Relaxed structures from a DFT study of these cases:
- Cl on S's site with added H near the interface of amorphous HfO2 on monolayer MoS2
- Cl on S's site near the interface of amorphous HfO2 on monolayer MoS2

They can include metastable forms and reference structures, such as a clean host or a free molecule. Learned potentials proposed many of the starting structures, and made any amorphous part.

A periodic cell (ClH8Hf46Mo16O96S31, charge -3), relaxed in r2SCAN+rVV10:
198
Lattice="12.6898 0 0 0 10.9897 0 0 0 19.6023" pbc="T T T"
S 6.894 1.559 1.323
S 3.668 1.606 1.411
S 10.126 1.613 1.439
S 5.284 4.333 1.411
S 10.056 7.039 1.436
S 6.878 7.064 1.427
S 8.511 9.827 1.373
S 11.673 9.845 1.44
S 0.54 1.6 1.492
S 8.454 4.273 1.475
S 11.638 4.328 1.48
S 2.082 4.365 1.483
S 0.534 7.097 1.468
S 3.691 7.12 1.476
S 2.136 9.864 1.467
S 5.294 9.906 1.468
Mo 8.493 0.682 2.844
Mo 5.299 0.837 2.936
Mo 6.757 3.312 2.934
Mo 6.906 8.929 2.947
Mo 2.13 0.7 3.033
Mo 11.643 0.669 3.029
Mo 3.693 3.436 2.989
Mo 10.062 3.39 3.039
Mo 8.447 6.139 2.989
Mo 2.125 6.189 3.034
Mo 5.294 6.164 2.988
Mo 11.637 6.166 3.024
Mo 0.552 8.929 3.012
Mo 10.067 8.901 2.954
Mo 3.723 8.954 3.014
Mo 0.526 3.432 3.056
S 8.361 4.239 4.524
S 5.292 4.285 4.546
S 6.879 7.104 4.525
S 10.012 7.081 4.544
S 11.631 9.8 4.535
S 8.451 9.893 4.45
S 5.366 9.958 4.502
S 9.931 1.541 4.583
S 0.522 1.586 4.59
S 3.765 1.645 4.573
S 11.616 4.35 4.6
S 2.145 4.352 4.592
S 0.541 7.099 4.58
S 3.746 7.107 4.568
S 2.144 9.851 4.584
Cl 6.545 1.713 6.325
H 10.708 7.353 6.778
H 7.733 10.793 6.87
O 1.727 1.911 7.244
H 8.508 3.28 7.247
O 11.4 2.519 7.326
O 11.249 10.605 7.337
H 5.555 5.387 7.362
O 11.473 7.422 7.372
O 8.549 10.644 7.365
Hf 10.05 1.147 7.528
O 0.831 4.691 7.621
O 5.93 6.256 7.575
O 2.874 6.606 7.577
O 4.512 3.851 7.767
O 3.546 9.695 7.86
O 1.152 9.645 8.032
O 8.624 2.787 8.076
Hf 2.82 4.732 8.225
Hf 2.298 0.392 8.346
Hf 0.337 2.776 8.35
O 4.299 1.001 8.404
O 10.322 4.944 8.432
Hf 11.896 9.188 8.447
Hf 5.717 2.494 8.544
O 6.789 8.946 8.481
Hf 12.068 5.761 8.593
Hf 2.515 8.123 8.703
Hf 5.196 10.148 8.896
O 0.569 7.41 9.145
Hf 6.447 7.03 9.248
O 6.737 0.583 9.269
O 0.311 1.048 9.342
O 9.949 8.75 9.425
Hf 8.366 10.012 9.386
O 9.778 0.626 9.461
O 6.731 4.215 9.5
O 8.326 6.322 9.452
O 2.276 3.16 9.55
Hf 8.858 4.295 9.623
O 4.533 8.006 9.625
O 12.659 4.194 10.014
O 2.848 5.583 10.098
O 2.394 0.056 10.361
O 12.38 9.612 10.406
O 5.191 2.442 10.543
O 11.417 6.476 10.462
O 10.418 3.123 10.61
O 7.675 8.47 10.842
O 5.034 10.496 10.834
Hf 9.441 7.271 10.943
O 2.316 8.198 10.867
O 5.767 6.126 11.034
O 7.839 2.588 11.064
Hf 0.41 0.426 11.226
Hf 0.127 7.831 11.229
Hf 9.574 1.492 11.319
O 8.141 10.86 11.318
Hf 6.359 1.008 11.41
Hf 2.039 3.984 11.353
O 9.499 5.265 11.43
Hf 3.876 6.804 11.362
Hf 6.066 4.069 11.494
Hf 11.427 4.629 11.662
Hf 3.273 10.056 11.874
O 0.72 5.499 11.989
O 1.013 2.248 12.088
O 10.867 8.184 12.147
O 11.297 0.691 12.235
O 4.064 4.356 12.172
O 4.536 8.495 12.472
O 1.316 10.182 12.542
Hf 7.494 9.246 12.753
O 6.058 2.385 13.043
O 7.401 4.618 13.016
O 8.508 7.336 12.988
O 3.752 0.47 13.121
O 0.721 7.854 13.103
O 2.983 6.535 13.222
O 6.395 10.843 13.195
O 9.056 1.629 13.314
O 11.555 3.541 13.386
O 9.189 9.771 13.53
O 1.995 3.996 13.637
O 11.433 6.111 13.696
Hf 1.013 6.038 14.034
Hf 0.561 2.551 14.144
Hf 10.284 7.894 14.075
Hf 10.417 0.299 14.159
O 5.257 5.925 14.175
Hf 7.76 2.955 14.273
Hf 3.854 4.452 14.404
Hf 7.297 6.224 14.376
Hf 4.3 7.741 14.351
O 6.45 8.273 14.403
Hf 0.841 9.409 14.432
Hf 5.138 0.831 14.459
O 11.487 9.529 14.577
O 0.937 0.497 14.683
O 2.8 9.052 14.864
O 4.014 2.479 15.079
O 9.24 6.131 15.14
Hf 10.798 4.734 15.2
O 11.677 1.719 15.349
O 0.171 4.515 15.34
O 0.605 7.487 15.437
O 9.42 3.227 15.456
O 7.054 4.478 15.49
O 2.637 5.722 15.507
O 6.769 1.741 15.557
O 4.96 10.229 15.679
O 9.424 0.481 15.824
O 9.154 8.666 15.89
O 1.497 2.558 16.101
O 4.492 7.731 16.361
O 11.226 6.496 16.459
O 7.097 6.865 16.456
O 4.531 4.46 16.564
Hf 6.351 8.827 16.62
Hf 0.521 0.682 16.729
O 0.88 9.638 16.677
Hf 3.162 9.475 16.872
Hf 10.457 2.042 17.046
Hf 3.472 2.449 17.058
Hf 9.403 7.072 17.125
O 7.322 10.486 17.15
O 11.069 4.036 17.168
O 2.592 0.491 17.265
Hf 0.465 3.949 17.308
Hf 6.446 5.019 17.315
Hf 0.06 7.689 17.298
O 11.313 0.082 17.408
Hf 9.489 10.148 17.388
Hf 3.049 5.95 17.459
Hf 6.965 1.496 17.55
O 2.306 7.872 17.796
O 5.015 1.562 17.871
O 0.863 5.883 17.874
O 10.824 8.439 17.94
O 12.476 2.172 18.005
O 2.492 3.962 18.035
O 7.098 3.389 18.096
O 4.915 9.287 18.147
O 8.988 1.213 18.187
O 8.392 5.621 18.213
O 8.142 8.454 18.228
O 4.918 6.032 18.478
H 8.729 4.922 18.79
H 5.117 9.934 18.84
H 5.072 6.716 19.143
H 7.989 8.319 19.172

A periodic cell (ClH8Hf46Mo16O96S31, net moment 1 μB), relaxed in r2SCAN+rVV10:
198
Lattice="12.6898 0 0 0 10.9897 0 0 0 19.6023" pbc="T T T"
S 0.658 1.461 1.53
S 10.197 1.479 1.486
S 8.541 4.177 1.543
S 11.752 4.187 1.523
S 0.652 6.941 1.517
S 10.155 6.912 1.471
S 6.951 6.952 1.51
S 2.24 9.719 1.536
S 8.572 9.693 1.46
S 11.774 9.702 1.47
S 3.808 1.456 1.575
S 6.952 1.463 1.58
S 2.229 4.2 1.574
S 5.393 4.198 1.559
S 3.785 6.979 1.572
S 5.367 9.747 1.575
Mo 8.621 0.524 2.97
Mo 10.172 8.764 2.999
Mo 2.207 0.547 3.118
Mo 11.748 0.532 3.058
Mo 0.632 3.281 3.111
Mo 3.81 3.291 3.131
Mo 6.963 3.305 3.128
Mo 10.153 3.292 3.089
Mo 2.217 6.039 3.113
Mo 5.385 6.05 3.097
Mo 8.555 6.038 3.054
Mo 11.743 6.029 3.06
Mo 0.642 8.778 3.06
Mo 3.8 8.8 3.123
Mo 6.969 8.79 3.062
Mo 5.367 0.553 3.156
S 8.594 9.693 4.536
S 0.59 1.438 4.647
S 10.116 1.433 4.615
S 8.576 4.235 4.644
S 11.729 4.221 4.644
S 0.62 6.957 4.641
S 6.99 6.973 4.626
S 10.141 6.961 4.578
S 11.734 9.67 4.577
S 3.766 1.461 4.694
S 2.218 4.209 4.685
S 5.388 4.248 4.669
S 3.806 6.96 4.668
S 2.192 9.692 4.663
S 5.407 9.685 4.675
Cl 6.846 1.547 4.905
H 8.275 10.101 6.671
H 10.462 7.424 6.987
O 1.703 2.023 7.224
H 8.244 3.405 7.158
O 11.278 2.566 7.335
O 11.103 10.644 7.262
O 8.351 10.787 7.345
H 5.504 5.413 7.423
O 11.344 7.498 7.373
Hf 9.941 1.184 7.543
O 5.917 6.287 7.54
O 0.798 4.749 7.608
O 2.848 6.608 7.614
O 4.533 3.858 7.775
O 3.513 9.776 7.815
O 8.162 2.795 7.912
O 1.111 9.761 7.961
Hf 2.305 0.497 8.316
O 4.374 1.071 8.254
Hf 0.252 2.838 8.343
Hf 2.801 4.715 8.259
O 10.221 4.969 8.345
Hf 11.864 9.273 8.407
O 6.771 8.959 8.472
Hf 11.996 5.803 8.565
Hf 2.461 8.201 8.633
Hf 5.794 2.573 8.65
Hf 5.184 10.192 8.844
O 0.504 7.492 9.058
O 6.705 0.659 9.241
O 0.244 1.091 9.293
Hf 6.408 7.026 9.255
O 9.678 0.702 9.439
O 8.318 6.413 9.421
O 9.91 8.832 9.406
Hf 8.305 10.046 9.4
O 2.187 3.182 9.573
O 6.678 4.385 9.55
Hf 8.812 4.381 9.612
O 4.502 8.067 9.571
O 12.49 4.241 9.905
O 2.903 5.543 10.143
O 2.373 0.16 10.318
O 11.395 6.529 10.441
O 12.338 9.684 10.359
O 5.152 2.521 10.514
O 10.33 3.175 10.58
O 2.264 8.273 10.766
O 7.646 8.524 10.845
O 4.997 10.556 10.777
Hf 9.418 7.337 10.938
O 7.765 2.636 11.007
O 5.707 6.208 11.089
Hf 0.37 0.502 11.19
Hf 0.085 7.914 11.177
Hf 9.519 1.551 11.32
Hf 3.824 6.947 11.301
O 8.083 10.916 11.31
Hf 6.311 1.049 11.423
Hf 2.137 3.984 11.431
O 9.462 5.323 11.381
Hf 6.049 4.146 11.549
Hf 11.405 4.66 11.636
Hf 3.242 10.167 11.854
O 0.717 5.429 11.959
O 0.995 2.287 12.085
O 10.848 8.247 12.127
O 11.255 0.742 12.201
O 4.084 4.251 12.265
O 4.449 8.584 12.483
O 1.28 10.229 12.49
Hf 7.47 9.284 12.76
O 6.063 2.423 13.034
O 7.404 4.666 13.026
O 8.49 7.38 12.986
O 0.717 7.874 13.037
O 3.746 0.601 13.053
O 2.966 6.542 13.143
O 6.347 10.868 13.181
O 9.019 1.679 13.3
O 11.52 3.564 13.366
O 9.166 9.819 13.52
O 11.408 6.138 13.646
O 1.992 4.013 13.674
Hf 1.001 6.061 13.989
Hf 10.393 0.342 14.142
Hf 0.537 2.581 14.138
Hf 10.273 7.928 14.06
O 5.236 5.944 14.188
Hf 7.749 3.007 14.278
Hf 4.245 7.742 14.336
Hf 5.11 0.873 14.449
Hf 3.853 4.458 14.436
Hf 7.27 6.274 14.388
O 6.404 8.308 14.393
Hf 0.819 9.441 14.385
O 11.468 9.573 14.556
O 0.923 0.527 14.667
O 2.774 9.089 14.84
O 4.002 2.494 15.127
O 9.213 6.157 15.129
Hf 10.783 4.767 15.168
O 11.659 1.748 15.347
O 0.152 4.551 15.32
O 0.587 7.521 15.382
O 6.739 1.779 15.533
O 9.401 3.259 15.46
O 7.026 4.516 15.506
O 2.651 5.811 15.473
O 4.926 10.29 15.673
O 9.396 0.524 15.814
O 9.132 8.703 15.876
O 1.478 2.583 16.105
O 11.204 6.548 16.399
O 4.466 7.787 16.364
O 7.067 6.915 16.468
O 4.503 4.493 16.597
Hf 6.307 8.881 16.591
O 0.857 9.664 16.647
Hf 0.494 0.708 16.716
Hf 3.117 9.503 16.85
Hf 10.438 2.08 17.038
Hf 3.448 2.452 17.091
Hf 9.384 7.1 17.102
O 11.047 4.081 17.158
Hf 0.038 7.722 17.245
O 7.292 10.523 17.169
O 2.558 0.519 17.296
Hf 0.44 3.975 17.29
Hf 6.414 5.06 17.324
O 11.287 0.112 17.41
Hf 3.02 5.979 17.443
Hf 9.471 10.175 17.36
Hf 6.962 1.548 17.501
O 0.839 5.916 17.846
O 2.285 7.905 17.803
O 5.016 1.564 17.913
O 10.813 8.455 17.933
O 12.448 2.204 18.01
O 2.463 3.989 18.049
O 7.045 3.43 18.143
O 8.96 1.269 18.195
O 8.386 5.65 18.224
O 8.148 8.49 18.237
O 4.875 9.411 18.151
O 4.886 6.084 18.516
H 8.761 4.859 18.629
H 5.073 10.272 18.55
H 5.045 6.901 19.005
H 8.016 8.317 19.175

A periodic cell (ClH8Hf46Mo16O96S31, charge +1), relaxed in r2SCAN+rVV10:
198
Lattice="12.6898 0 0 0 10.9897 0 0 0 19.6023" pbc="T T T"
S 0.639 1.375 1.54
S 10.151 1.373 1.532
S 5.382 4.135 1.537
S 8.547 4.118 1.519
S 11.746 4.107 1.524
S 0.647 6.864 1.523
S 6.951 6.89 1.51
S 10.155 6.861 1.48
S 2.229 9.634 1.54
S 11.763 9.627 1.49
S 8.574 9.666 1.516
S 3.789 1.373 1.56
S 6.949 1.388 1.565
S 2.218 4.117 1.572
S 3.776 6.894 1.57
S 5.36 9.653 1.559
Mo 8.556 5.971 3.049
Mo 10.171 8.698 3.033
Mo 11.739 0.449 3.085
Mo 2.203 0.463 3.122
Mo 5.359 0.464 3.121
Mo 8.57 0.469 3.083
Mo 0.626 3.198 3.115
Mo 3.811 3.208 3.118
Mo 6.967 3.243 3.087
Mo 10.142 3.214 3.086
Mo 2.213 5.956 3.116
Mo 5.382 5.975 3.093
Mo 11.737 5.953 3.063
Mo 0.636 8.697 3.073
Mo 3.796 8.713 3.122
Mo 6.97 8.725 3.068
S 10.143 1.377 4.638
S 11.722 4.142 4.644
S 8.563 4.164 4.63
S 0.616 6.871 4.649
S 6.987 6.898 4.626
S 10.14 6.875 4.59
S 8.592 9.591 4.581
S 11.741 9.591 4.61
S 0.597 1.36 4.661
S 3.781 1.38 4.684
Cl 6.974 1.394 4.734
S 2.22 4.123 4.682
S 5.397 4.156 4.655
S 3.805 6.875 4.671
S 2.194 9.608 4.669
S 5.394 9.615 4.67
H 8.327 10.106 6.708
H 10.38 7.436 7.102
O 1.698 2.038 7.2
H 8.27 3.433 7.172
O 11.079 10.654 7.245
O 11.283 2.579 7.304
O 8.338 10.837 7.336
H 5.508 5.437 7.435
O 11.302 7.517 7.373
O 5.926 6.313 7.531
Hf 9.943 1.207 7.584
O 0.799 4.775 7.593
O 2.846 6.637 7.603
O 4.534 3.886 7.766
O 3.511 9.806 7.805
O 8.168 2.803 7.905
O 1.104 9.79 7.944
O 4.375 1.098 8.246
Hf 2.301 0.523 8.312
Hf 0.253 2.863 8.33
Hf 2.803 4.744 8.261
O 10.214 4.987 8.335
Hf 11.858 9.294 8.403
O 6.773 8.989 8.467
Hf 11.992 5.824 8.563
Hf 2.456 8.231 8.624
Hf 5.79 2.6 8.664
Hf 5.182 10.218 8.845
O 0.496 7.522 9.037
O 6.706 0.687 9.245
O 0.237 1.118 9.282
Hf 6.409 7.054 9.253
O 8.318 6.44 9.421
O 9.902 8.856 9.399
Hf 8.299 10.072 9.415
O 9.694 0.709 9.465
O 6.681 4.405 9.548
O 2.18 3.204 9.559
Hf 8.813 4.408 9.619
O 4.501 8.097 9.562
O 12.478 4.263 9.888
O 2.909 5.561 10.14
O 2.367 0.184 10.312
O 12.332 9.711 10.35
O 11.398 6.554 10.438
O 5.145 2.549 10.521
O 10.327 3.196 10.579
O 2.258 8.295 10.753
O 7.645 8.551 10.845
O 4.993 10.585 10.775
Hf 9.419 7.362 10.94
O 7.762 2.661 11.014
O 5.705 6.234 11.082
Hf 0.364 0.528 11.184
Hf 0.084 7.943 11.171
Hf 9.517 1.578 11.338
Hf 3.821 6.978 11.295
O 8.08 10.943 11.318
Hf 6.306 1.075 11.431
Hf 2.147 3.999 11.431
O 9.465 5.348 11.379
Hf 6.051 4.175 11.553
Hf 11.41 4.681 11.634
Hf 3.24 10.198 11.855
O 0.723 5.438 11.951
O 0.995 2.31 12.079
O 10.849 8.274 12.126
O 11.256 0.766 12.21
O 4.088 4.272 12.269
O 4.442 8.611 12.48
O 1.274 10.253 12.483
Hf 7.473 9.31 12.764
O 3.747 0.636 13.047
O 6.063 2.449 13.04
O 7.406 4.693 13.03
O 8.492 7.405 12.986
O 0.717 7.895 13.028
O 2.968 6.564 13.137
O 6.344 10.891 13.184
O 9.019 1.701 13.313
O 11.519 3.583 13.364
O 9.169 9.842 13.528
O 11.409 6.157 13.633
O 1.998 4.031 13.672
Hf 1.005 6.082 13.981
Hf 0.54 2.602 14.136
Hf 10.278 7.949 14.058
Hf 10.397 0.363 14.151
O 5.237 5.967 14.19
Hf 7.751 3.034 14.283
Hf 4.243 7.763 14.331
Hf 5.109 0.902 14.448
Hf 3.857 4.477 14.435
Hf 7.271 6.301 14.389
O 6.403 8.334 14.392
Hf 0.822 9.464 14.379
O 11.471 9.592 14.565
O 0.924 0.551 14.666
O 2.78 9.121 14.833
O 4.006 2.519 15.136
O 9.212 6.181 15.127
Hf 10.786 4.791 15.161
O 0.155 4.574 15.315
O 11.664 1.772 15.354
O 0.604 7.544 15.373
O 6.74 1.804 15.536
O 9.402 3.285 15.466
O 7.03 4.543 15.513
O 2.656 5.832 15.47
O 4.932 10.323 15.678
O 9.399 0.551 15.826
O 9.124 8.734 15.886
O 1.483 2.607 16.108
O 11.207 6.589 16.373
O 4.468 7.816 16.362
O 7.068 6.945 16.474
O 4.507 4.518 16.609
Hf 6.31 8.914 16.58
O 0.862 9.689 16.644
Hf 0.497 0.733 16.717
Hf 3.118 9.528 16.845
Hf 10.442 2.11 17.04
Hf 3.452 2.475 17.098
Hf 9.387 7.125 17.096
O 11.05 4.115 17.158
Hf 0.043 7.748 17.233
O 7.297 10.547 17.192
O 2.561 0.544 17.304
Hf 0.443 4.002 17.284
Hf 6.413 5.088 17.325
O 11.291 0.138 17.423
Hf 3.023 6.005 17.437
Hf 9.478 10.198 17.364
Hf 6.968 1.576 17.5
O 0.839 5.943 17.843
O 2.291 7.93 17.807
O 5.023 1.589 17.932
O 10.821 8.473 17.938
O 12.451 2.234 18.018
O 2.466 4.016 18.056
O 8.965 1.307 18.21
O 7.039 3.46 18.16
O 8.395 5.677 18.235
O 4.878 9.446 18.15
O 8.164 8.512 18.261
O 4.892 6.137 18.521
H 5.077 10.325 18.508
H 8.778 4.861 18.579
H 5.048 7.009 18.906
H 8.024 8.264 19.18

A periodic cell (ClH8Hf46Mo16O96S31, charge -1), relaxed in r2SCAN+rVV10:
198
Lattice="12.6898 0 0 0 10.9897 0 0 0 19.6023" pbc="T T T"
S 8.589 9.731 1.423
S 0.677 1.516 1.525
S 10.221 1.532 1.455
S 11.765 4.237 1.516
S 10.158 6.942 1.468
S 0.666 6.992 1.514
S 6.966 6.989 1.505
S 11.792 9.749 1.458
S 2.262 9.775 1.537
S 3.848 1.507 1.612
S 6.946 1.514 1.553
S 5.427 4.224 1.599
S 8.53 4.197 1.564
S 2.252 4.255 1.577
S 3.805 7.045 1.577
S 5.388 9.834 1.595
Mo 8.618 0.587 2.894
Mo 11.754 0.584 3.041
Mo 7 8.838 3.04
Mo 10.182 8.811 2.976
Mo 2.211 0.597 3.12
Mo 0.645 3.337 3.106
Mo 3.815 3.349 3.15
Mo 10.173 3.318 3.074
Mo 2.233 6.095 3.113
Mo 5.401 6.111 3.099
Mo 8.557 6.076 3.059
Mo 11.754 6.077 3.056
Mo 0.658 8.831 3.053
Mo 3.814 8.866 3.131
Mo 5.434 0.639 3.208
Mo 6.979 3.278 3.178
S 8.6 9.785 4.497
S 0.584 1.493 4.639
S 10.077 1.461 4.594
S 11.733 4.264 4.634
S 0.63 7.011 4.634
S 7.008 7.031 4.622
S 10.144 7.014 4.567
S 11.737 9.721 4.556
S 3.762 1.516 4.702
S 2.221 4.27 4.691
S 5.398 4.31 4.674
S 8.601 4.259 4.657
S 3.821 7.022 4.669
S 2.2 9.749 4.666
S 5.449 9.734 4.681
Cl 6.706 1.677 5.183
H 8.231 10.096 6.643
H 10.557 7.419 6.868
H 8.236 3.377 7.148
O 1.704 2.015 7.243
O 11.122 10.642 7.274
O 11.271 2.557 7.359
H 5.499 5.402 7.397
O 11.381 7.488 7.368
O 8.369 10.738 7.35
Hf 9.935 1.169 7.507
O 5.907 6.274 7.541
O 0.792 4.731 7.617
O 2.845 6.589 7.621
O 4.526 3.843 7.779
O 3.512 9.755 7.822
O 8.175 2.796 7.927
O 1.113 9.74 7.977
Hf 2.304 0.48 8.318
O 4.367 1.052 8.261
Hf 2.795 4.697 8.253
Hf 0.247 2.821 8.353
O 10.228 4.959 8.354
Hf 11.866 9.261 8.409
O 6.768 8.936 8.475
Hf 5.794 2.553 8.62
Hf 11.998 5.792 8.565
Hf 2.462 8.181 8.641
Hf 5.185 10.174 8.838
O 0.509 7.471 9.079
O 6.704 0.638 9.231
O 0.247 1.074 9.302
Hf 6.404 7.003 9.251
O 9.664 0.696 9.417
O 8.315 6.394 9.421
O 9.915 8.814 9.411
Hf 8.309 10.027 9.387
O 6.674 4.371 9.544
O 2.192 3.169 9.581
Hf 8.809 4.361 9.602
O 4.499 8.044 9.577
O 12.502 4.229 9.922
O 2.89 5.536 10.141
O 2.373 0.145 10.322
O 11.389 6.513 10.443
O 12.34 9.666 10.367
O 5.16 2.502 10.498
O 10.333 3.16 10.578
O 2.267 8.26 10.778
O 7.646 8.505 10.845
O 4.997 10.537 10.774
Hf 9.414 7.319 10.936
O 7.768 2.621 10.999
O 5.707 6.189 11.089
Hf 0.372 0.484 11.195
Hf 0.082 7.893 11.183
Hf 9.518 1.532 11.303
Hf 3.824 6.924 11.306
O 8.082 10.899 11.302
Hf 6.312 1.033 11.41
Hf 2.12 3.98 11.426
O 9.456 5.305 11.383
Hf 6.043 4.125 11.538
Hf 11.398 4.647 11.635
Hf 3.242 10.145 11.85
O 0.707 5.433 11.965
O 0.989 2.274 12.088
O 10.844 8.228 12.129
O 11.251 0.727 12.194
O 4.075 4.24 12.255
O 4.452 8.566 12.484
O 1.282 10.215 12.496
Hf 7.463 9.267 12.756
O 6.059 2.404 13.024
O 7.396 4.648 13.021
O 8.485 7.364 12.987
O 0.714 7.864 13.045
O 3.741 0.575 13.057
O 2.962 6.529 13.149
O 6.344 10.854 13.176
O 9.014 1.665 13.288
O 11.517 3.556 13.367
O 9.159 9.804 13.515
O 1.983 4.005 13.671
O 11.403 6.129 13.658
Hf 0.992 6.051 13.997
Hf 10.385 0.331 14.135
Hf 0.53 2.57 14.138
Hf 10.264 7.916 14.062
O 5.23 5.932 14.183
Hf 7.742 2.989 14.273
Hf 4.243 7.731 14.339
Hf 5.107 0.854 14.448
Hf 3.844 4.449 14.432
Hf 7.266 6.257 14.385
O 6.401 8.291 14.394
Hf 0.813 9.429 14.391
O 11.462 9.563 14.548
O 0.917 0.515 14.666
O 2.766 9.069 14.847
O 3.995 2.48 15.113
O 9.208 6.143 15.132
Hf 10.775 4.754 15.174
O 11.651 1.734 15.341
O 0.146 4.539 15.324
O 0.569 7.51 15.389
O 6.734 1.762 15.531
O 9.395 3.244 15.452
O 7.018 4.5 15.498
O 2.642 5.8 15.475
O 4.918 10.269 15.67
O 9.39 0.507 15.806
O 9.134 8.684 15.871
O 1.469 2.571 16.101
O 11.197 6.523 16.42
O 4.46 7.767 16.365
O 7.062 6.895 16.463
O 4.496 4.48 16.581
Hf 6.301 8.857 16.604
O 0.85 9.652 16.649
Hf 0.487 0.695 16.714
Hf 3.115 9.491 16.856
Hf 10.43 2.062 17.036
Hf 3.44 2.443 17.081
Hf 9.377 7.087 17.109
O 7.286 10.507 17.149
O 11.039 4.06 17.156
O 2.553 0.507 17.285
Hf 0.432 3.961 17.294
Hf 6.412 5.041 17.323
Hf 0.03 7.708 17.256
O 11.28 0.097 17.398
Hf 3.014 5.967 17.447
Hf 9.462 10.162 17.36
Hf 6.949 1.526 17.506
O 0.834 5.902 17.846
O 2.275 7.891 17.798
O 5.003 1.558 17.895
O 10.802 8.447 17.929
O 12.441 2.187 18.003
O 2.456 3.976 18.039
O 7.054 3.41 18.12
O 8.953 1.241 18.184
O 8.372 5.637 18.221
O 8.13 8.478 18.225
O 4.87 9.377 18.154
O 4.876 6.035 18.514
H 5.071 10.197 18.627
H 8.736 4.876 18.689
H 5.03 6.772 19.119
H 8.002 8.346 19.171
